Relaxed point defects in BaTe2O6 (Cmcm)

Each is one defect in a periodic cell, named by the atoms that it adds and removes. Nearby atoms may have rearranged, and its site needn't be the most stable one. Unless it was free, the lattice is the bulk crystal's, which may come from another functional.

Ti in place of one Te atom (Ba8O48Te15Ti, charge -2), loosely relaxed in r2SCAN:
72
Lattice="2.7991 -6.435 7.3631 2.7991 -6.435 -7.3631 8.3972 6.435 0" pbc="T T T"
O 4.186 -5.054 -7.014
Te 5.526 -5.322 -5.613
Ba 8.393 -2.834 -5.508
O 11.22 -0.55 -5.512
O 5.632 -3.496 -5.434
O 4.13 -5.108 -4.003
O 7.116 -5.091 -3.993
O 9.878 1.331 -3.997
Te 5.598 -0.002 -3.683
Te 11.204 -0.033 -3.705
O 4.323 -1.359 -3.367
O 6.959 -1.34 -3.356
O 4.134 -7.819 -3.335
O 7.043 -7.787 -3.349
O 9.877 -1.376 -3.34
Ba 5.583 -3.597 -1.964
Te 5.604 -7.534 -1.852
O 2.829 -2.948 -1.928
Ba 8.379 2.848 -1.852
O 5.604 -9.363 -1.798
O 2.817 -5.875 -1.85
O 8.404 -5.846 -1.832
Ba 11.23 -3.636 -1.783
O 8.401 -2.934 -1.834
Te 2.716 -1.121 -1.786
Te 8.402 -1.107 -1.842
O 5.592 0.589 -1.834
O 1.372 -1.382 -0.375
O 4.127 -7.786 -0.305
O 7.086 -7.777 -0.336
O 9.727 -7.805 -0.307
O 4.249 -1.353 -0.304
O 6.903 -1.354 -0.35
O 9.876 -1.359 -0.315
Te 8.416 -6.433 0.003
Te 5.579 -0.007 -0.003
Te 11.196 -0.002 -0.002
Ti 8.392 6.429 -0.003
O 4.118 -5.08 0.313
O 7.093 -5.085 0.346
O 9.746 -5.086 0.301
O 6.908 1.338 0.334
O 9.868 1.348 0.302
O 4.268 1.364 0.305
O 12.624 -5.056 0.373
Ba 5.611 -9.285 1.847
O 8.406 -7.03 1.832
Te 5.593 -5.332 1.837
Te 11.276 -5.318 1.782
O 5.595 -3.505 1.829
Ba 2.764 -2.798 1.779
O 5.598 -0.598 1.831
O 11.175 -0.562 1.847
Te 8.39 1.097 1.848
O 8.391 2.926 1.795
O 11.165 -3.491 1.924
Ba 8.409 -2.844 1.951
O 4.117 -5.062 3.333
O 6.956 1.346 3.349
O 9.861 1.383 3.334
O 7.036 -5.1 3.353
O 9.673 -5.08 3.365
Te 2.791 -6.404 3.703
Te 5.598 -0.002 3.68
O 4.114 -7.77 3.994
O 6.882 -1.349 3.994
O 9.86 -1.327 4
O 8.365 -2.943 5.436
O 2.785 -5.885 5.509
Ba 5.591 -3.615 5.509
Te 8.461 -1.117 5.602
O 9.813 -1.374 7.009

Ti in place of one Te atom (Ba8O48Te15Ti), loosely relaxed in r2SCAN:
72
Lattice="2.7991 -6.435 7.3631 2.7991 -6.435 -7.3631 8.3972 6.435 0" pbc="T T T"
O 4.108 -5.086 -7.02
Te 5.599 -5.343 -5.522
O 5.584 -3.517 -5.522
Ba 8.363 -2.807 -5.523
O 11.175 -0.598 -5.522
O 4.109 -5.084 -4.023
O 7.073 -5.057 -4.009
O 9.853 1.326 -3.989
Te 8.39 -6.412 -3.669
Te 11.196 -0.007 -3.669
O 4.129 -7.787 -3.369
O 7.067 -7.766 -3.371
O 4.29 -1.438 -3.334
O 9.882 -1.361 -3.326
O 6.921 -1.349 -3.326
O 5.609 -9.384 -1.904
O 5.522 0.603 -1.874
Te 5.605 -7.556 -1.836
O 2.874 -5.846 -1.815
O 8.312 -5.832 -1.808
Ba 5.609 -3.648 -1.837
Ba 11.184 -3.616 -1.846
O 2.806 -2.949 -1.778
O 8.389 -2.911 -1.808
Te 2.807 -1.121 -1.846
Te 8.39 -1.08 -1.83
Ba 8.386 2.821 -1.834
O 9.71 -7.792 -0.363
O 4.113 -7.867 -0.342
O 7.076 -7.862 -0.336
O 1.327 -1.354 -0.316
O 4.263 -1.329 -0.305
O 6.906 -1.333 -0.338
O 9.876 -1.343 -0.339
Te 2.845 -6.47 0.026
Te 8.359 -6.478 0.026
Te 5.59 0.024 -0.013
O 12.65 -5.11 0.306
O 4.274 1.381 0.327
O 6.937 1.359 0.295
O 4.233 -5.244 0.434
O 6.989 -5.237 0.448
O 9.673 -5.107 0.353
O 9.939 1.342 0.367
Ba 5.591 -9.312 1.843
O 8.495 -7.14 1.84
Te 11.161 -5.379 1.84
Ti 5.605 -4.969 1.841
O 11.192 -3.551 1.843
O 5.614 -3.29 1.842
Ba 2.715 -2.786 1.845
Ba 8.521 -2.771 1.835
O 11.113 -0.703 1.841
O 5.611 -0.517 1.841
Te 8.418 1.088 1.84
O 8.405 2.915 1.836
O 6.965 -5.259 3.248
O 4.21 -5.224 3.236
O 9.656 -5.098 3.315
O 9.922 1.337 3.327
O 6.938 1.36 3.387
Te 2.841 -6.467 3.655
Te 8.358 -6.479 3.655
O 4.122 -7.856 4.014
O 6.911 -1.331 4.016
O 9.882 -1.348 4.027
O 2.88 -5.847 5.497
Ba 5.606 -3.646 5.519
O 8.389 -2.913 5.49
Te 8.389 -1.082 5.511
O 9.879 -1.36 7.009
Te 11.195 -0.008 7.352

Ti in place of one Te atom (Ba8O48Te15Ti, charge +2), loosely relaxed in r2SCAN:
72
Lattice="2.7991 -6.435 7.3631 2.7991 -6.435 -7.3631 8.3972 6.435 0" pbc="T T T"
O 9.078 -0.538 -5.86
O 10.526 -0.583 -5.758
Te 5.619 -5.328 -5.616
Ba 8.386 -3.029 -5.489
O 5.638 -3.529 -5.336
O 3.86 -5.135 -4.334
O 7.102 -5.197 -4.029
O 9.69 1.268 -4.017
Te 5.595 -0.15 -3.726
Te 11.106 -0.07 -3.73
O 4.117 -7.759 -3.645
O 6.88 -1.51 -3.334
O 9.889 -1.46 -3.312
O 4.207 -1.385 -3.335
O 5.588 -9.387 -2.036
Ba 11.242 -3.621 -1.952
Te 5.63 -7.566 -1.941
O 2.827 -5.84 -1.939
Ba 5.546 -3.627 -1.922
Te 8.367 -1.171 -1.852
O 5.658 0.577 -1.91
Ba 8.505 2.683 -1.854
O 8.5 -5.864 -1.833
O 8.428 -2.996 -1.782
Te 2.66 -1.077 -1.719
O 2.722 -2.902 -1.638
O 4.13 -7.838 -0.489
O 9.676 -7.881 -0.445
O 7 -7.788 -0.411
O 6.878 -1.434 -0.399
O 4.242 -1.286 -0.28
O 9.89 -1.33 -0.325
O 1.214 -1.11 -0.232
Ti 5.719 -12.448 -0.105
Te 2.862 -6.464 -0.054
Te 8.416 -6.534 -0.015
Te 5.635 -0.018 -0.036
O 7.066 -11.289 0.192
O 4.231 -5.154 0.232
O 6.985 1.284 0.246
O 7.206 -5.108 0.348
O 9.964 1.344 0.289
O 4.34 1.372 0.339
O 9.917 -5.277 0.395
O 12.641 -4.774 0.482
Ba 2.829 -2.845 1.714
Ba 8.319 -2.768 1.693
O 8.392 2.899 1.745
Ba 5.704 -9.123 1.823
O 8.297 -7.206 1.79
Te 5.664 -5.381 1.837
Te 11.263 -5.049 1.799
O 5.786 -0.643 1.838
O 11.42 -0.596 1.8
Te 8.491 1.074 1.764
O 5.615 -3.559 1.871
O 11.027 -3.276 2.053
O 9.873 -5.388 3.171
O 10.004 1.424 3.158
O 7.209 -5.117 3.28
O 7.032 1.249 3.391
O 4.245 -5.222 3.459
Te 11.181 -0.011 3.635
Te 5.666 -0.04 3.671
O 9.657 -1.186 3.805
O 4.417 -1.429 4.01
O 7.037 -1.46 4.117
O 3.955 -7.86 4.173
Ba 5.585 -3.646 5.381
Te 8.401 -1.002 5.455
O 10.881 0.516 5.483
O 8.942 -2.653 5.99

Ti in place of one Te atom (Ba8O48Te15Ti, charge -1, atomic moments summing to 0.8 μB), loosely relaxed in r2SCAN:
72
Lattice="2.7991 -6.435 7.3631 2.7991 -6.435 -7.3631 8.3972 6.435 0" pbc="T T T"
O 4.236 -5.099 -6.958
Te 5.555 -5.16 -5.563
Ba 8.458 -2.755 -5.535
O 11.229 -0.607 -5.507
O 5.639 -3.356 -5.414
O 6.987 -5.168 -4.006
O 4.188 -5.147 -4.036
O 9.933 1.315 -4.012
Te 11.219 -0.078 -3.707
O 4.282 -1.315 -3.435
O 4.15 -7.843 -3.332
O 7.081 -7.838 -3.299
O 6.915 -1.357 -3.288
O 9.868 -1.39 -3.337
O 2.834 -2.946 -1.986
O 2.864 -5.881 -1.866
O 8.371 -5.837 -1.864
Ba 5.575 -3.581 -1.871
Ba 8.392 2.834 -1.91
Te 5.617 -7.545 -1.802
Ba 11.257 -3.643 -1.775
O 8.391 -2.942 -1.807
Te 2.717 -1.12 -1.823
Te 8.4 -1.116 -1.83
O 5.476 0.593 -1.811
O 5.619 -9.373 -1.748
O 9.696 -7.815 -0.375
O 1.371 -1.403 -0.398
O 4.142 -7.777 -0.28
O 7.066 -7.744 -0.277
O 4.233 -1.373 -0.325
O 6.901 -1.352 -0.311
O 9.9 -1.369 -0.331
Te 2.799 -6.433 -0.005
Te 8.432 -6.419 -0.005
Te 5.556 -0.034 0.002
Ti 8.389 6.353 -0.004
O 4.102 -5.066 0.316
O 9.795 -5.095 0.258
O 6.863 1.326 0.34
O 9.842 1.336 0.283
O 7.124 -5.062 0.356
O 12.676 -5.059 0.401
O 4.231 1.355 0.376
O 8.54 -6.987 1.83
Te 5.608 -5.317 1.835
Te 11.313 -5.317 1.775
O 5.59 -3.492 1.81
Ba 2.771 -2.816 1.778
O 5.447 -0.626 1.832
O 11.148 -0.55 1.847
Te 8.371 1.098 1.827
O 8.372 2.922 1.791
Ba 5.549 -9.238 1.873
O 11.181 -3.496 1.947
Ba 8.452 -2.858 1.929
O 7.073 -5.063 3.311
O 4.111 -5.049 3.331
O 6.841 1.361 3.28
O 9.835 1.375 3.342
O 9.722 -5.097 3.439
Te 2.787 -6.392 3.706
Te 8.404 -6.424 3.684
Te 5.582 -0.042 3.67
O 6.93 -1.333 3.931
O 4.114 -7.759 3.973
O 9.874 -1.333 4.009
O 8.368 -2.944 5.428
O 2.791 -5.889 5.524
Ba 5.621 -3.621 5.466
Te 8.453 -1.118 5.566
O 9.789 -1.368 7.022

Ti in place of one Te atom (Ba8O48Te15Ti, charge +1, atomic moments summing to 0.8 μB), loosely relaxed in r2SCAN:
72
Lattice="2.7991 -6.435 7.3631 2.7991 -6.435 -7.3631 8.3972 6.435 0" pbc="T T T"
O 4.251 -5.066 -6.956
Te 5.554 -5.141 -5.532
Ba 8.465 -2.758 -5.524
O 11.305 -0.595 -5.543
O 5.613 -3.34 -5.359
O 9.958 1.325 -4.071
O 4.226 -5.202 -3.985
O 7.015 -5.156 -4.025
Te 11.208 -0.089 -3.721
O 9.809 -1.371 -3.389
O 4.105 -7.885 -3.31
O 7.051 -7.832 -3.34
O 6.8 -1.318 -3.263
O 4.137 -1.205 -3.238
O 2.908 -3.298 -1.99
O 2.739 -5.954 -1.864
O 8.363 -5.852 -1.865
Te 2.785 -1.522 -1.868
O 5.614 -9.391 -1.751
Te 5.582 -7.565 -1.827
Ba 5.763 -3.735 -1.846
Ba 11.183 -3.638 -1.799
O 8.373 -2.917 -1.83
Te 8.388 -1.094 -1.832
O 5.468 0.705 -1.812
Ba 8.269 2.755 -1.833
O 1.483 -1.367 -0.542
O 4.11 -1.243 -0.451
O 6.805 -1.34 -0.377
O 4.089 -7.828 -0.318
O 7.087 -7.777 -0.311
O 9.744 -7.78 -0.308
O 9.817 -1.338 -0.27
Te 8.412 -6.433 0.007
Ti 13.975 -6.397 -0.001
Te 5.56 0.047 -0.01
Te 11.193 -0.016 0.007
O 4.15 -5.12 0.264
O 7.091 -5.075 0.319
O 9.736 -5.088 0.316
O 6.902 1.348 0.321
O 12.662 -5.084 0.364
O 9.897 1.349 0.362
O 4.24 1.406 0.388
Ba 5.545 -9.247 1.699
Te 5.595 -5.313 1.793
Te 11.283 -5.318 1.803
O 5.581 -3.487 1.763
O 5.412 -0.635 1.777
O 8.386 2.923 1.815
O 8.349 -6.99 1.891
O 11.203 -3.492 1.893
Ba 2.771 -2.824 1.894
Ba 8.442 -2.831 1.914
O 11.268 -0.578 1.892
Te 8.395 1.098 1.855
O 4.113 -5.007 3.316
O 7.063 -5.015 3.337
O 6.839 1.348 3.271
O 9.747 -5.057 3.425
O 9.827 1.364 3.374
Te 2.82 -6.345 3.725
Te 8.391 -6.331 3.704
Te 5.583 -0.056 3.656
O 6.926 -1.34 3.927
O 4.315 -7.669 4.051
O 10.006 -1.348 4.07
O 8.387 -2.924 5.443
O 2.876 -5.832 5.524
Ba 5.621 -3.553 5.468
Te 8.497 -1.105 5.596
O 9.874 -1.356 6.993
